Relaxed point defects in K2Mg2PAs (Pmna)

Each is one defect in a periodic cell, named by the atoms that it adds and removes. Nearby atoms may have rearranged, and its site needn't be the most stable one. Unless it was free, the lattice is the bulk crystal's, which may come from another functional.

K in place of one As atom (As7K17Mg16P8, charge -4), loosely relaxed in r2SCAN:
48
Lattice="6.3598 -7.6693 0 -6.3598 -7.6693 0 0 0 -12.7149" pbc="T T T"
Mg -1.559 -7.483 -12.706
Mg 1.557 -7.489 -12.697
K -0.017 -10.449 -11.503
As -3.185 -9.09 -11.273
As 3.179 -9.105 -11.263
P -0.003 -6.05 -11.214
K -0.002 -2.694 -11.205
P -0.003 -14.005 -11.119
K -3.217 -4.912 -11.016
K 3.227 -4.904 -11.007
Mg -4.671 -7.698 -9.586
Mg 4.654 -7.707 -9.572
Mg -1.45 -7.816 -9.45
Mg 1.454 -7.808 -9.438
K 0.049 -10.529 -8.14
K -3.448 -10.561 -7.953
K 3.478 -10.595 -7.953
P -3.234 -6.251 -7.978
P 3.213 -6.25 -7.962
K 0.019 -5.064 -7.963
K -0.016 -13.302 -7.923
As 0.001 -1.45 -7.93
Mg -1.454 -7.919 -6.527
Mg 1.482 -7.933 -6.522
Mg -4.606 -7.712 -6.315
Mg 4.602 -7.721 -6.313
K -3.213 -4.842 -4.918
K 3.223 -4.842 -4.917
As 0.001 -13.905 -4.752
As 0.007 -5.977 -4.723
K 0.004 -2.612 -4.681
P -3.195 -9.015 -4.626
P 3.218 -9.027 -4.606
K -0.003 -10.419 -4.52
Mg -1.584 -7.5 -3.236
Mg 1.596 -7.505 -3.233
Mg -4.772 -7.635 -3.137
Mg 4.782 -7.636 -3.128
K 0.002 -12.532 -1.606
K -3.169 -10.3 -1.628
K 3.17 -10.304 -1.622
P 0.004 -8.869 -1.624
As -3.223 -6.046 -1.579
As 3.223 -6.05 -1.57
K 0.007 -4.729 -1.582
P 0.002 -1.331 -1.587
Mg -4.816 -7.629 -0.031
Mg 4.813 -7.635 -0.024

K in place of one As atom (As7K17Mg16P8, charge +3, atomic moments summing to 0.4 μB), relaxed in r2SCAN:
48
Lattice="6.3598 -7.6693 0 -6.3598 -7.6693 0 0 0 -12.7149" pbc="T T T"
Mg -4.791 -7.683 -12.702
Mg 4.79 -7.685 -12.702
K -0.009 -10.717 -11.819
K -3.272 -4.86 -11.177
K 3.286 -4.855 -11.182
K -0.001 -2.799 -11.154
P -0.002 -14.019 -11.077
P -0.001 -6.205 -11.098
As -3.019 -9.176 -11.028
As 3.022 -9.178 -11.025
Mg -1.753 -7.321 -9.674
Mg 1.765 -7.304 -9.691
Mg -4.763 -7.737 -9.529
Mg 4.766 -7.743 -9.528
K 0.065 -10.032 -8.808
K -0.005 -13.035 -7.902
P -3.206 -6.255 -7.931
P 3.201 -6.263 -7.929
K 0.012 -4.893 -7.935
As 0.006 -1.474 -7.911
K 3.478 -10.564 -7.835
K -3.445 -10.546 -7.843
Mg -4.735 -7.726 -6.305
Mg 4.738 -7.73 -6.305
Mg -1.709 -7.482 -6.247
Mg 1.713 -7.479 -6.238
As -0.003 -13.905 -4.771
P -3.114 -9.061 -4.786
P 3.118 -9.064 -4.787
As -0.001 -6.13 -4.791
K -3.241 -4.84 -4.703
K 3.247 -4.837 -4.703
K 0.002 -2.739 -4.684
K -0.005 -10.405 -4.549
Mg -4.758 -7.696 -3.156
Mg 4.759 -7.697 -3.155
Mg -1.589 -7.636 -3.164
Mg 1.589 -7.637 -3.163
K 0.002 -12.685 -1.686
K -3.194 -10.39 -1.627
K 3.186 -10.392 -1.624
P 0.001 -9.007 -1.641
As -3.19 -6.196 -1.552
As 3.187 -6.197 -1.551
K 0.002 -4.852 -1.567
P 0.001 -1.398 -1.569
Mg -1.543 -7.656 -0.026
Mg 1.541 -7.658 -0.026

K in place of one As atom (As7K17Mg16P8, charge +1, atomic moments summing to 0.4 μB), relaxed in r2SCAN:
48
Lattice="6.3598 -7.6693 0 -6.3598 -7.6693 0 0 0 -12.7149" pbc="T T T"
Mg -4.781 -7.665 -12.689
Mg 4.778 -7.67 -12.689
K -0.01 -10.634 -11.794
P 0.001 -6.059 -11.213
P 0 -13.99 -11.069
As -3.016 -9.136 -11.06
As 3.025 -9.139 -11.056
K -3.21 -4.889 -11.115
K 3.228 -4.88 -11.118
K -0.001 -2.737 -11.146
Mg -1.531 -7.404 -9.585
Mg 1.555 -7.384 -9.591
Mg -4.708 -7.704 -9.522
Mg 4.719 -7.701 -9.524
K 0.079 -10.282 -8.794
P -3.177 -6.281 -7.928
P 3.194 -6.265 -7.935
K 0.008 -4.904 -7.92
As 0.005 -1.455 -7.919
K -0.001 -13.082 -7.83
K -3.381 -10.519 -7.825
K 3.418 -10.521 -7.825
Mg -1.57 -7.692 -6.361
Mg 1.576 -7.636 -6.371
Mg -4.696 -7.723 -6.288
Mg 4.699 -7.716 -6.297
P 3.14 -9.059 -4.755
As -0.005 -6.129 -4.797
K -3.22 -4.884 -4.788
K 3.236 -4.867 -4.789
As -0.002 -13.936 -4.742
P -3.161 -9.062 -4.723
K -0.004 -2.716 -4.696
K -0.012 -10.445 -4.548
Mg -1.599 -7.614 -3.194
Mg 1.587 -7.612 -3.201
Mg -4.768 -7.702 -3.144
Mg 4.76 -7.701 -3.15
K 0 -12.668 -1.676
K -3.179 -10.369 -1.617
K 3.163 -10.367 -1.622
P 0.001 -8.96 -1.636
As -3.209 -6.16 -1.563
As 3.204 -6.166 -1.567
K 0.004 -4.818 -1.616
P -0.004 -1.385 -1.541
Mg -1.536 -7.572 -0.015
Mg 1.536 -7.576 -0.014

K in place of one As atom (As7K17Mg16P8, charge -1, atomic moments summing to 1.3 μB), loosely relaxed in r2SCAN:
48
Lattice="6.3598 -7.6693 0 -6.3598 -7.6693 0 0 0 -12.7149" pbc="T T T"
Mg 1.553 -7.554 -12.697
Mg -1.556 -7.549 -12.701
K -0.019 -10.475 -11.458
As -3.149 -9.121 -11.185
As 3.146 -9.138 -11.181
P 0 -6.135 -11.152
K 0.002 -2.738 -11.192
P -0.003 -14.005 -11.132
K -3.215 -4.917 -11.056
K 3.236 -4.904 -11.035
Mg -4.701 -7.695 -9.584
Mg 4.697 -7.705 -9.581
Mg -1.504 -7.655 -9.481
Mg 1.509 -7.653 -9.488
K -0.027 -13.22 -7.991
P 3.192 -6.259 -7.96
P -3.218 -6.227 -7.967
K 0.016 -4.961 -7.978
K -3.415 -10.496 -7.927
K 3.463 -10.502 -7.921
K 0.086 -10.376 -7.949
As 0.006 -1.428 -7.929
Mg -1.53 -7.656 -6.423
Mg 1.54 -7.668 -6.408
Mg -4.663 -7.672 -6.319
Mg 4.664 -7.681 -6.315
K 3.217 -4.832 -4.858
As 0 -13.864 -4.767
K -3.202 -4.835 -4.843
P -3.155 -9.006 -4.714
P 3.165 -9.021 -4.704
As 0.005 -6.025 -4.745
K 0.003 -2.65 -4.708
K -0.013 -10.387 -4.469
Mg -4.764 -7.638 -3.164
Mg 4.768 -7.642 -3.161
Mg -1.587 -7.542 -3.197
Mg 1.591 -7.549 -3.195
K 0.003 -12.582 -1.566
K -3.173 -10.331 -1.625
K 3.163 -10.334 -1.625
P 0.001 -8.928 -1.605
As -3.207 -6.104 -1.571
As 3.205 -6.11 -1.567
K 0.002 -4.784 -1.563
P 0.002 -1.357 -1.61
Mg -4.799 -7.659 -0.018
Mg 4.799 -7.665 -0.016

K in place of one As atom (As7K17Mg16P8, charge -3, atomic moments summing to 0.5 μB), loosely relaxed in r2SCAN:
48
Lattice="6.3598 -7.6693 0 -6.3598 -7.6693 0 0 0 -12.7149" pbc="T T T"
Mg -1.559 -7.509 -12.708
Mg 1.547 -7.515 -12.693
K -0.024 -10.46 -11.512
As -3.198 -9.108 -11.267
As 3.173 -9.126 -11.224
P -0.006 -6.074 -11.196
K -0.002 -2.705 -11.202
P -0.002 -13.962 -11.118
K -3.175 -4.927 -11.04
K 3.201 -4.9 -11.023
Mg -4.674 -7.69 -9.589
Mg 4.672 -7.685 -9.577
Mg -1.47 -7.825 -9.479
Mg 1.471 -7.758 -9.468
K 0.095 -10.498 -8.17
P -3.202 -6.246 -7.987
P 3.211 -6.241 -7.966
K 0.006 -5.06 -7.962
K -0.003 -13.278 -7.921
K -3.458 -10.557 -7.94
K 3.479 -10.536 -7.924
As 0.003 -1.425 -7.936
Mg -1.478 -7.918 -6.489
Mg 1.497 -7.872 -6.473
Mg -4.616 -7.695 -6.315
Mg 4.628 -7.69 -6.306
K -3.196 -4.848 -4.9
K 3.215 -4.831 -4.899
As 0.005 -13.891 -4.755
As 0.007 -6.011 -4.737
K 0 -2.625 -4.693
P -3.207 -9.021 -4.642
P 3.214 -9.027 -4.64
K 0.002 -10.428 -4.517
Mg -1.588 -7.525 -3.229
Mg 1.592 -7.528 -3.225
Mg -4.774 -7.636 -3.144
Mg 4.776 -7.637 -3.141
K 0 -12.556 -1.595
K -3.177 -10.315 -1.636
K 3.165 -10.313 -1.631
P 0.001 -8.902 -1.617
As -3.212 -6.066 -1.58
As 3.209 -6.08 -1.566
K 0.006 -4.747 -1.587
P -0.008 -1.324 -1.587
Mg -4.815 -7.627 -0.032
Mg 4.803 -7.638 -0.015

Mg in place of one K atom (As8K15Mg17P8, charge +1), loosely relaxed in r2SCAN:
48
Lattice="6.3598 -7.6693 0 -6.3598 -7.6693 0 0 0 -12.7149" pbc="T T T"
K -0.007 -2.873 -11.162
P -0.002 -14.169 -11.117
Mg -0.004 -9.39 -11.069
As -2.985 -9.21 -11.146
As 2.995 -9.211 -11.146
P -0.002 -6.311 -11.113
K -3.415 -4.91 -11.109
K 3.421 -4.915 -11.11
Mg -4.759 -7.77 -9.514
Mg 4.758 -7.772 -9.513
Mg -1.649 -7.54 -9.499
Mg 1.648 -7.544 -9.502
K 0.002 -12.626 -8.089
As -0.002 -9.165 -8.095
P -3.227 -6.293 -7.951
P 3.221 -6.293 -7.952
K -3.147 -10.507 -7.931
K 3.139 -10.508 -7.934
K 0.003 -4.945 -7.923
As 0.002 -1.571 -7.935
Mg -4.759 -7.706 -6.353
Mg -1.655 -7.706 -6.376
Mg 1.653 -7.708 -6.377
Mg 4.758 -7.705 -6.354
As -0.002 -13.879 -4.791
K -0.003 -10.429 -4.754
P -3.174 -9.093 -4.765
P 3.176 -9.092 -4.765
As 0 -6.279 -4.801
K -3.197 -4.91 -4.802
K 3.203 -4.909 -4.802
K -0.005 -2.78 -4.748
Mg -4.787 -7.697 -3.197
Mg -1.613 -7.703 -3.181
Mg 1.613 -7.703 -3.18
Mg 4.786 -7.697 -3.196
K -3.135 -10.429 -1.625
K 3.128 -10.43 -1.623
As -3.217 -6.188 -1.596
As 3.215 -6.188 -1.597
K 0.004 -4.873 -1.633
P 0.002 -1.462 -1.62
P 0 -9.051 -1.492
K 0.002 -12.526 -1.427
Mg -1.598 -7.557 -0.056
Mg 1.599 -7.561 -0.053
Mg -4.788 -7.76 -0.04
Mg 4.789 -7.761 -0.041

P in place of one Mg atom (As16K32Mg31P17, charge +3), relaxed in r2SCAN:
96
Lattice="0 7.6693 -12.7149 0 7.6693 12.7149 12.7196 7.6693 0" pbc="T T T"
As 9.532 13.847 -11.158
K 3.231 10.436 -11.045
Mg 11.065 15.183 -9.483
Mg 1.6 7.651 -9.438
P 3.164 9.047 -7.967
K 6.387 10.416 -7.951
As 0.005 6.179 -7.935
K 0.002 10.395 -7.932
K 9.506 12.517 -7.889
As 6.358 13.879 -7.925
Mg 7.975 15.338 -6.361
Mg 1.616 7.676 -6.317
Mg 4.727 7.654 -6.344
Mg 11.095 15.359 -6.341
P 3.165 6.29 -4.752
As 6.358 9.13 -4.79
K 3.187 10.45 -4.792
K 9.505 10.492 -4.827
K 6.387 12.593 -4.764
P 9.527 13.994 -4.763
As 12.717 16.836 -4.78
K 9.53 18.128 -4.794
K 12.702 12.639 -4.729
P 3.164 13.962 -4.749
Mg 1.582 7.679 -3.167
Mg 4.752 7.67 -3.173
Mg 7.921 7.663 -3.174
Mg 4.806 15.221 -3.218
Mg 7.958 15.364 -3.176
Mg 11.128 15.354 -3.173
K 3.232 12.574 -1.67
K 3.148 4.969 -1.608
P 6.345 6.29 -1.601
As 3.172 9.156 -1.574
As 9.533 9.162 -1.557
K 6.34 10.448 -1.574
K 12.666 10.516 -1.607
K 9.542 12.635 -1.633
P 6.355 13.962 -1.596
P 12.711 13.97 -1.606
As 9.538 16.836 -1.57
K 0.007 10.432 -1.539
K 6.386 18.141 -1.543
P 0.249 14.135 -1.359
Mg 1.552 7.67 -0.001
Mg 4.775 7.669 0
Mg 7.865 7.67 0
Mg 11.057 7.67 0.001
P 1.526 15.338 0.001
Mg 4.904 15.34 0
Mg 7.959 15.339 0
Mg 11.164 15.34 0
P 0.249 1.207 1.357
As 2.973 14 1.358
K 0.005 4.908 1.539
K 6.385 12.539 1.543
K 6.34 4.892 1.574
As 3.171 6.183 1.574
P 6.345 9.05 1.6
K 3.15 10.371 1.607
K 9.45 10.404 1.616
As 9.538 13.843 1.57
P 6.356 16.717 1.595
P 12.712 16.709 1.605
K 9.542 18.043 1.632
K 12.667 20.164 1.607
Mg 1.582 7.661 3.167
Mg 4.752 7.67 3.172
Mg 7.921 7.677 3.173
Mg 7.958 15.315 3.175
Mg 11.128 15.325 3.173
Mg 4.807 15.458 3.217
P 9.581 9.04 4.698
K 6.345 10.385 4.737
As 6.298 13.845 4.728
K 12.703 18.039 4.729
K 3.186 4.889 4.791
P 3.166 9.05 4.751
K 9.531 12.551 4.794
As 12.716 13.843 4.78
P 9.528 16.685 4.762
K 3.161 12.533 4.857
Mg 1.616 7.664 6.316
Mg 4.727 7.686 6.344
Mg 11.095 15.32 6.341
Mg 7.975 15.34 6.36
K 0.001 4.946 7.932
As 0.006 9.161 7.934
K 3.161 10.477 7.856
As 6.298 9.165 7.986
K 6.344 12.624 7.977
P 9.58 13.969 8.016
Mg 1.6 7.688 9.437
Mg 11.064 15.497 9.48
K 9.449 12.606 11.098
As 2.97 9.008 11.358

One P vacancy (As16K32Mg32P15, charge +3), relaxed in r2SCAN:
95
Lattice="0 7.6693 -12.7149 0 7.6693 12.7149 12.7196 7.6693 0" pbc="T T T"
K 3.381 10.438 -11.087
As 9.567 13.875 -11.144
Mg 1.817 7.413 -9.309
Mg 10.902 15.083 -9.31
P 3.157 9.058 -7.987
K 6.369 10.395 -7.967
As 0 6.207 -7.947
As 6.367 13.858 -7.936
K 0 10.42 -7.822
K 9.453 12.439 -7.809
Mg 1.634 7.709 -6.28
Mg 4.754 7.653 -6.343
Mg 7.965 15.322 -6.342
Mg 11.085 15.378 -6.279
P 3.178 6.306 -4.757
As 0 9.171 -4.757
As 6.364 9.16 -4.783
K 3.194 10.472 -4.793
K 9.532 10.463 -4.793
P 9.54 13.975 -4.757
K 9.526 18.142 -4.793
K 0 4.978 -4.743
K 6.361 12.621 -4.737
P 3.178 13.979 -4.748
Mg 1.595 7.675 -3.157
Mg 4.769 7.696 -3.175
Mg 7.938 7.665 -3.193
Mg 4.781 15.334 -3.193
Mg 11.125 15.344 -3.156
Mg 7.951 15.365 -3.174
K 0 2.864 -1.764
K 3.282 12.528 -1.717
K 3.187 4.978 -1.622
P 0 6.299 -1.603
P 6.372 6.311 -1.599
As 3.18 9.155 -1.572
K 0 10.451 -1.555
K 6.361 10.47 -1.573
K 9.532 12.647 -1.622
P 0 13.986 -1.596
P 6.347 13.981 -1.599
As 9.54 16.824 -1.572
K 6.359 18.139 -1.572
As 9.581 9.183 -1.539
Mg 10.951 7.435 -0.226
Mg 1.768 15.104 -0.226
Mg 1.563 7.68 -0.004
Mg 4.78 7.669 -0.004
Mg 7.855 7.708 -0.009
Mg 7.94 15.338 -0.004
Mg 11.157 15.35 -0.003
Mg 4.864 15.378 -0.009
K 0 5.048 1.544
K 6.368 4.899 1.558
As 3.179 6.177 1.572
P 0.001 9.024 1.605
P 6.338 9.052 1.604
K 3.172 10.374 1.622
K 9.34 10.436 1.628
K 0 12.443 1.557
K 6.352 12.568 1.558
As 9.54 13.846 1.572
As 3.152 13.876 1.57
P 6.382 16.722 1.604
K 9.549 18.044 1.622
Mg 1.593 7.665 3.179
Mg 4.748 7.658 3.181
Mg 7.875 7.695 3.188
Mg 7.972 15.328 3.181
Mg 11.127 15.335 3.178
Mg 4.845 15.365 3.188
P 3.177 9.038 4.749
P 9.562 9.057 4.728
K 0.001 10.371 4.723
K 6.352 10.395 4.748
P 9.542 16.706 4.749
K 3.188 4.905 4.801
As 0 6.171 4.777
K 9.531 12.573 4.802
As 6.352 13.858 4.779
K 3.267 12.439 4.906
Mg 1.625 7.664 6.333
Mg 11.094 15.334 6.333
Mg 4.736 7.688 6.353
Mg 7.984 15.357 6.353
As 0 9.171 7.898
As 6.357 9.16 7.933
K 3.188 10.463 7.922
K 0 4.963 7.972
K 6.358 12.621 7.978
P 9.541 13.979 7.967
Mg 1.596 7.714 9.458
Mg 11.123 15.383 9.457
K 9.437 12.528 10.998
As 3.139 9.183 11.176

One As vacancy (As15K32Mg32P16, charge +2, atomic moments summing to 0.2 μB), relaxed in r2SCAN:
95
Lattice="0 7.6693 -12.7149 0 7.6693 12.7149 12.7196 7.6693 0" pbc="T T T"
K 3.184 10.411 -11.094
As 9.538 13.896 -11.144
Mg 1.592 7.696 -9.54
Mg 11.128 15.365 -9.54
P 3.177 9.089 -7.965
K 0.001 10.351 -7.994
K 6.358 10.42 -7.982
As 0 6.233 -7.93
K 9.54 12.598 -7.918
As 6.374 13.893 -7.931
Mg 1.623 7.71 -6.358
Mg 4.724 7.716 -6.357
Mg 7.996 15.385 -6.357
Mg 11.097 15.379 -6.357
P 3.18 6.346 -4.751
As 0 9.211 -4.79
As 6.367 9.195 -4.793
K 3.18 10.486 -4.795
P 3.152 13.989 -4.783
P 9.54 14.015 -4.751
K 9.54 18.155 -4.795
K -0.001 5.006 -4.738
K 9.489 10.567 -4.743
K 6.365 12.664 -4.73
Mg 1.591 7.726 -3.193
Mg 4.77 7.717 -3.179
Mg 7.944 7.734 -3.174
Mg 4.776 15.403 -3.174
Mg 7.95 15.386 -3.178
Mg 11.129 15.395 -3.193
K 0.001 2.826 -1.565
K 3.186 4.998 -1.621
P 0 6.346 -1.616
P 6.358 6.343 -1.603
As 3.172 9.193 -1.562
As 9.549 9.196 -1.583
K 0 10.501 -1.566
K 6.362 10.503 -1.561
K 3.19 12.66 -1.615
K 9.535 12.667 -1.62
P 0 14.015 -1.601
P 6.362 14.013 -1.602
As 9.549 16.862 -1.563
K 6.36 18.172 -1.561
Mg 1.564 7.693 -0.032
Mg 4.807 7.726 -0.005
Mg 7.918 7.709 0.001
Mg 11.159 7.713 0.012
Mg 1.561 15.383 0.013
Mg 4.802 15.378 0.001
Mg 7.914 15.395 -0.005
Mg 11.156 15.362 -0.031
K 0 4.879 1.404
P 0.001 1.417 1.605
K 6.36 4.918 1.556
As 3.143 6.196 1.609
P 0 9.062 1.633
P 6.349 9.075 1.614
K 9.538 10.41 1.622
K 3.236 10.483 1.576
K 0 12.597 1.558
K 6.36 12.588 1.557
As 3.182 13.896 1.571
As 9.576 13.865 1.61
P 6.371 16.744 1.614
K 9.484 18.152 1.576
Mg 1.695 7.828 3.074
Mg 11.025 15.497 3.074
Mg 4.804 7.676 3.173
Mg 7.963 7.705 3.176
Mg 7.916 15.346 3.174
Mg 4.757 15.374 3.176
P 3.161 9.062 4.75
P 9.544 9.089 4.75
K 6.362 10.42 4.733
K 0.001 10.488 4.736
K 3.296 4.888 4.804
K 3.18 12.599 4.797
K 9.424 12.556 4.804
As 6.346 13.893 4.784
P 9.56 16.731 4.75
Mg 4.779 7.689 6.363
Mg 7.941 15.359 6.362
Mg 1.739 7.849 6.466
Mg 10.981 15.519 6.467
As 0.001 9.182 7.907
As 6.353 9.195 7.922
P 9.568 13.989 7.931
K 3.23 10.566 7.971
K 6.355 12.664 7.985
K 0 4.979 8.087
Mg 1.599 7.7 9.569
Mg 11.121 15.369 9.568
As 3.172 9.196 11.132
K 9.53 12.661 11.1

One P vacancy (As16K32Mg32P15, charge +2, atomic moments summing to 0.2 μB), relaxed in r2SCAN:
95
Lattice="0 7.6693 -12.7149 0 7.6693 12.7149 12.7196 7.6693 0" pbc="T T T"
K 3.332 10.385 -11.088
As 9.557 13.828 -11.147
Mg 1.72 7.479 -9.407
Mg 10.998 15.148 -9.407
P 3.159 9.02 -7.985
K 6.368 10.352 -7.972
As -0.001 6.158 -7.944
K -0.001 10.373 -7.868
K 9.488 12.446 -7.858
As 6.365 13.817 -7.939
Mg 4.745 7.619 -6.352
Mg 7.974 15.288 -6.352
Mg 1.629 7.658 -6.316
Mg 11.09 15.327 -6.315
P 3.171 6.267 -4.758
As -0.001 9.123 -4.773
As 6.362 9.117 -4.785
K 3.19 10.43 -4.795
K 9.532 10.424 -4.797
P 9.547 13.935 -4.758
K 9.528 18.099 -4.794
K -0.001 4.933 -4.738
K 6.359 12.585 -4.737
P 3.171 13.938 -4.746
Mg 1.591 7.644 -3.164
Mg 4.769 7.646 -3.178
Mg 7.945 7.631 -3.186
Mg 4.774 15.3 -3.186
Mg 7.949 15.315 -3.178
Mg 11.127 15.313 -3.164
K 0 2.808 -1.714
K 3.235 12.532 -1.677
K 3.18 4.935 -1.618
P 0 6.265 -1.604
P 6.369 6.269 -1.599
As 3.183 9.122 -1.576
K 0 10.419 -1.568
K 6.356 10.429 -1.57
K 9.537 12.603 -1.618
P -0.001 13.946 -1.593
P 6.35 13.939 -1.599
As 9.536 16.792 -1.576
K 6.362 18.098 -1.569
As 9.569 9.144 -1.546
Mg 11.042 7.501 -0.127
Mg 1.676 15.171 -0.128
Mg 1.561 7.647 -0.005
Mg 4.786 7.633 -0.003
Mg 7.883 7.655 -0.009
Mg 4.836 15.325 -0.009
Mg 7.933 15.302 -0.003
Mg 11.158 15.316 -0.004
K -0.001 4.954 1.546
K 6.362 4.851 1.556
As 3.177 6.145 1.571
P 0 9.001 1.605
P 6.35 9.001 1.605
K 3.183 10.342 1.619
K 9.388 10.384 1.627
K -0.001 12.44 1.559
K 6.357 12.521 1.556
As 3.161 13.828 1.568
As 9.541 13.814 1.571
P 6.369 16.671 1.605
K 9.537 18.011 1.62
Mg 1.592 7.632 3.179
Mg 4.754 7.622 3.18
Mg 7.908 7.642 3.186
Mg 4.81 15.311 3.186
Mg 7.965 15.291 3.18
Mg 11.127 15.301 3.179
P 9.56 9.02 4.731
K 0 10.34 4.733
K 6.351 10.352 4.744
K 3.179 4.86 4.798
As -0.001 6.141 4.778
P 3.181 9.004 4.753
K 9.539 12.529 4.798
As 6.353 13.817 4.776
P 9.538 16.673 4.753
K 3.23 12.446 4.856
Mg 1.622 7.631 6.34
Mg 11.096 15.3 6.34
Mg 4.735 7.636 6.356
Mg 7.983 15.305 6.355
As 0 9.123 7.913
As 6.357 9.117 7.931
K 3.187 10.424 7.918
K -0.001 4.923 7.971
K 6.358 12.586 7.978
P 9.547 13.938 7.969
Mg 1.594 7.664 9.494
Mg 11.125 15.333 9.494
K 9.483 12.532 11.038
As 3.15 9.144 11.169

As in place of one Mg atom (As17K32Mg31P16, charge +3), relaxed in r2SCAN:
96
Lattice="0 7.6693 -12.7149 0 7.6693 12.7149 12.7196 7.6693 0" pbc="T T T"
As 9.554 13.843 -11.162
K 3.234 10.443 -11.047
Mg 11.097 15.202 -9.495
Mg 1.61 7.652 -9.425
P 3.175 9.047 -7.964
K 6.397 10.409 -7.958
As 0.026 6.174 -7.935
K 0.023 10.406 -7.938
K 9.531 12.534 -7.896
As 6.378 13.886 -7.919
Mg 7.996 15.34 -6.359
Mg 4.74 7.648 -6.349
Mg 1.629 7.673 -6.312
Mg 11.114 15.362 -6.349
As 6.377 9.123 -4.796
As 0.009 9.172 -4.787
K 3.207 10.447 -4.797
K 9.531 10.475 -4.82
K 6.396 12.6 -4.757
P 3.175 13.962 -4.751
P 9.541 14.001 -4.757
K 9.55 18.14 -4.791
P 3.185 6.289 -4.748
K 12.708 12.641 -4.74
Mg 1.596 7.684 -3.17
Mg 4.773 7.673 -3.173
Mg 7.95 7.66 -3.173
Mg 4.816 15.231 -3.216
Mg 7.967 15.372 -3.171
Mg 11.145 15.362 -3.172
K 3.234 12.566 -1.668
K 3.175 4.979 -1.61
P 0.007 6.294 -1.611
P 6.368 6.286 -1.605
As 3.191 9.158 -1.572
As 9.553 9.165 -1.554
K 0.021 10.412 -1.55
K 6.369 10.441 -1.581
K 12.686 10.526 -1.604
K 9.547 12.635 -1.635
P 6.368 13.96 -1.593
As 9.549 16.84 -1.569
K 6.404 18.152 -1.537
P 0.177 14.079 -1.439
Mg 1.564 7.669 0
Mg 4.803 7.67 0
Mg 7.885 7.669 0
Mg 11.057 7.67 -0.001
As 1.546 15.341 0
Mg 4.922 15.339 0
Mg 7.975 15.339 0
Mg 11.179 15.339 0
P 0.176 1.258 1.44
As 3.044 13.953 1.425
K 0.02 4.927 1.55
K 6.403 12.526 1.538
K 6.369 4.898 1.581
As 3.192 6.181 1.572
P 0.007 9.045 1.61
P 6.368 9.053 1.605
K 3.176 10.36 1.61
K 9.49 10.411 1.614
As 9.55 13.837 1.569
P 6.368 16.718 1.593
K 9.548 18.042 1.634
K 12.685 20.15 1.605
Mg 1.596 7.656 3.17
Mg 4.774 7.667 3.173
Mg 7.951 7.679 3.172
Mg 7.968 15.305 3.17
Mg 11.145 15.317 3.172
Mg 4.815 15.447 3.215
P 9.595 9.041 4.703
P 3.185 9.05 4.748
K 6.365 10.392 4.74
As 6.315 13.846 4.731
K 12.709 18.037 4.739
K 3.207 4.892 4.797
As 0.01 6.168 4.786
K 9.549 12.539 4.791
P 9.541 16.677 4.757
K 3.171 12.522 4.851
Mg 1.629 7.666 6.312
Mg 4.741 7.691 6.35
Mg 11.113 15.316 6.348
Mg 7.995 15.337 6.359
K 0.022 4.933 7.939
As 0.025 9.165 7.935
K 3.171 10.486 7.865
As 6.316 9.164 7.983
K 6.365 12.617 7.974
P 9.595 13.969 8.012
Mg 1.61 7.688 9.425
Mg 11.097 15.475 9.496
K 9.49 12.597 11.101
As 3.046 9.055 11.288

One K vacancy (As16K31Mg32P16, charge -1), relaxed in r2SCAN:
95
Lattice="0 7.6693 -12.7149 0 7.6693 12.7149 12.7196 7.6693 0" pbc="T T T"
As 9.523 13.81 -11.14
Mg 1.591 7.61 -9.535
Mg 11.129 15.28 -9.535
P 3.173 9.037 -7.976
K 6.36 10.386 -7.991
As 0 6.146 -7.913
K 9.537 12.536 -7.911
As 6.363 13.859 -7.925
Mg 1.61 7.685 -6.371
Mg 4.734 7.677 -6.362
Mg 7.985 15.346 -6.363
Mg 11.11 15.355 -6.371
P 3.182 6.314 -4.76
As 0.001 9.188 -4.818
As 6.362 9.171 -4.784
K 3.174 10.468 -4.802
K 9.55 10.468 -4.791
P 9.537 13.983 -4.76
K 9.547 18.137 -4.802
K 0 4.948 -4.72
K 6.358 12.636 -4.734
P 3.181 13.986 -4.74
Mg 1.585 7.697 -3.193
Mg 4.768 7.689 -3.176
Mg 7.956 7.689 -3.171
Mg 4.764 15.358 -3.171
Mg 7.952 15.359 -3.176
Mg 11.135 15.366 -3.193
P 0 6.326 -1.671
K 3.168 4.964 -1.619
P 6.366 6.308 -1.609
As 3.176 9.143 -1.569
As 9.55 9.161 -1.554
K 3.178 12.614 -1.627
K 9.552 12.634 -1.618
P 0 13.936 -1.616
P 6.353 13.977 -1.609
As 9.545 16.813 -1.569
K 0.001 10.411 -1.532
K 6.36 10.461 -1.545
K 6.36 18.13 -1.545
K 0.001 2.931 -1.286
Mg 1.532 7.574 0.025
Mg 11.162 7.622 0.003
Mg 4.806 7.671 0.008
Mg 7.927 7.677 0.014
Mg 11.189 15.243 0.025
Mg 1.558 15.291 0.003
Mg 4.793 15.346 0.014
Mg 7.914 15.34 0.007
P 0.001 1.24 1.611
K 2.997 2.793 1.623
K 6.351 4.861 1.563
As 3.225 6.183 1.572
P 0.001 9.012 1.603
P 6.377 9.053 1.606
K 3.151 10.334 1.62
K 9.725 10.463 1.623
K 0 12.533 1.562
K 6.369 12.53 1.563
As 3.197 13.81 1.574
As 9.494 13.853 1.572
P 6.343 16.722 1.606
K 9.569 18.003 1.62
Mg 1.563 7.571 3.155
Mg 4.773 7.662 3.171
Mg 7.957 7.669 3.166
Mg 11.157 15.24 3.154
Mg 4.763 15.338 3.166
Mg 7.947 15.332 3.172
K 0.001 2.807 4.546
P 3.174 9.024 4.747
P 9.547 9.037 4.738
K 0.001 10.339 4.711
K 6.36 10.386 4.724
P 9.546 16.693 4.747
K 3.166 4.889 4.792
As 0 6.2 4.844
K 3.182 12.536 4.804
K 9.553 12.558 4.793
As 6.356 13.859 4.79
Mg 1.613 7.683 6.37
Mg 4.733 7.679 6.356
Mg 7.987 15.348 6.356
Mg 11.106 15.353 6.371
As 6.359 9.171 7.93
K 3.171 10.468 7.924
K 0 4.957 7.985
As 0.001 9.187 7.96
K 6.361 12.637 7.981
P 9.539 13.986 7.975
Mg 1.576 7.703 9.555
Mg 11.144 15.372 9.555
K 9.541 12.614 11.089
As 3.171 9.16 11.161
